Relaxed structures: Cmc21 Cs2Se3(010) on F-43m GaAs(100)

1 cell of Cs2Se3(010) on 4 of GaAs(100), with [001] along [01-1]; the film is strained by +0.4% and −2.2% in the plane and +0.6% along its normal. The learned potential PET-MAD placed the film on the substrate, for up to three pairs of terminations. DFT then relaxed up to 6 Å on each side of the interface, with the rest of the substrate held and the rest of the film rigid, and the same atoms of each slab alone.

The strained slab of Cmc21 Cs2Se3(010) alone (16 Cs and 24 Se atoms), relaxed in r2SCAN+rVV10:
40
Lattice="0 7.9899 0 -7.9899 0 0 0 0 34.56" pbc="T T F"
Cs -1.15 1.563 6.773
Cs -5.147 4.01 6.857
Se -7.035 6.872 7.646
Se -3.251 6.87 7.645
Se -5.141 0.263 8.095
Se -1.15 4.298 9.063
Se -7.25 2.913 9.547
Se -3.04 2.912 9.547
Cs -1.148 7.86 10.423
Cs -5.143 5.732 10.621
Cs -5.143 1.679 12.363
Cs -1.148 3.887 12.606
Se -7.254 6.896 13.428
Se -3.031 6.895 13.429
Se -1.148 0.272 13.95
Se -5.143 4.267 14.83
Se -7.026 2.901 15.351
Se -3.259 2.9 15.351
Cs -5.143 7.882 16.173
Cs -1.148 5.674 16.416
Cs -1.148 1.679 18.143
Cs -5.143 3.887 18.386
Se -7.026 6.895 19.209
Se -3.259 6.896 19.209
Se -5.143 0.272 19.73
Se -1.148 4.267 20.61
Se -7.254 2.9 21.131
Se -3.031 2.901 21.131
Cs -1.148 7.882 21.953
Cs -5.143 5.674 22.197
Cs -5.146 1.723 23.925
Cs -1.145 3.873 24.124
Se -7.239 6.904 25.04
Se -3.056 6.903 25.045
Se -1.154 0.285 25.526
Se -5.14 4.273 26.447
Se -7.034 2.899 26.894
Se -3.253 2.887 26.887
Cs -5.148 0.042 27.747
Cs -1.152 5.525 27.837

The interface (32 As, 16 Cs, 32 Ga and 24 Se atoms), relaxed in r2SCAN+rVV10:
104
Lattice="0 7.9899 0 -7.9899 0 0 0 0 60.48" pbc="T T F"
As -3.993 1.977 7.153
As -7.988 5.972 7.153
Ga -5.493 1.994 8.938
Ga -2.501 1.994 8.945
Ga -6.496 5.989 8.945
Ga -1.498 5.989 8.938
As -5.992 3.991 10.266
As -1.999 3.994 10.265
As -5.993 7.989 10.265
As -1.997 7.986 10.266
Ga 0 0.022 11.698
Ga -3.995 4.017 11.698
Ga -0.001 3.974 11.697
Ga -3.996 7.969 11.697
As -3.995 1.998 13.113
As 0 1.998 13.113
As -3.995 5.992 13.113
As 0 5.992 13.113
Ga -5.992 1.998 14.525
Ga -1.998 1.998 14.525
Ga -5.992 5.992 14.525
Ga -1.998 5.992 14.525
As -5.992 0 15.938
As -1.998 0 15.938
As -5.992 3.995 15.938
As -1.998 3.995 15.938
Ga -3.995 0 17.35
Ga 0 0 17.35
Ga -3.995 3.995 17.35
Ga 0 3.995 17.35
As -3.995 1.998 18.763
As 0 1.998 18.763
As -3.995 5.992 18.763
As 0 5.992 18.763
Ga -5.992 1.998 20.175
Ga -1.998 1.998 20.175
Ga -5.992 5.992 20.175
Ga -1.998 5.992 20.175
As -5.992 0 21.587
As -1.998 0 21.587
As -5.992 3.995 21.587
As -1.998 3.995 21.587
Ga -3.995 0 23
Ga 0 0 23
Ga -3.995 3.995 23
Ga 0 3.995 23
As -4.02 1.995 24.396
As -0.014 1.993 24.443
As -7.982 5.989 24.415
As -3.98 5.988 24.434
Ga -2.057 1.984 25.835
Ga -5.997 5.979 25.842
Ga -5.98 1.987 25.853
Ga -1.962 5.981 25.863
As -2.047 0 27.303
As -5.994 3.985 27.277
As -2.017 3.966 27.299
As -6.02 7.97 27.272
Ga -0.029 0.536 28.581
Ga -0.001 3.36 28.554
Ga -4.022 4.511 28.629
Ga -4.06 7.418 28.622
As -7.521 1.956 30.392
As -4.303 5.963 30.46
Cs -0.621 5.701 31.918
Cs -3.072 1.72 31.998
Se -5.949 7.864 33.076
Se -5.857 3.645 33.157
Se -7.257 1.782 33.469
Se -3.327 5.692 34.389
Se -1.952 3.801 34.846
Se -1.978 7.605 34.834
Cs -6.982 5.74 35.775
Cs -4.69 1.702 36.036
Cs -0.737 1.706 37.7
Cs -2.946 5.701 37.943
Se -5.955 3.818 38.765
Se -5.954 7.585 38.766
Se -7.32 5.701 39.286
Se -3.326 1.706 40.167
Se -1.959 3.59 40.687
Se -1.959 7.813 40.687
Cs -6.941 1.706 41.51
Cs -4.732 5.701 41.753
Cs -0.737 5.701 43.48
Cs -2.946 1.706 43.723
Se -5.954 3.59 44.546
Se -5.955 7.813 44.545
Se -7.32 1.706 45.066
Se -3.326 5.701 45.947
Se -1.959 3.818 46.467
Se -1.959 7.585 46.467
Cs -6.941 5.701 47.29
Cs -4.732 1.706 47.533
Cs -0.781 1.709 49.262
Cs -2.931 5.698 49.461
Se -5.962 3.803 50.376
Se -5.962 7.61 50.382
Se -7.334 5.707 50.863
Se -3.332 1.704 51.784
Se -1.958 3.598 52.231
Se -1.946 7.806 52.224
Cs -7.091 1.712 53.083
Cs -4.584 5.706 53.174
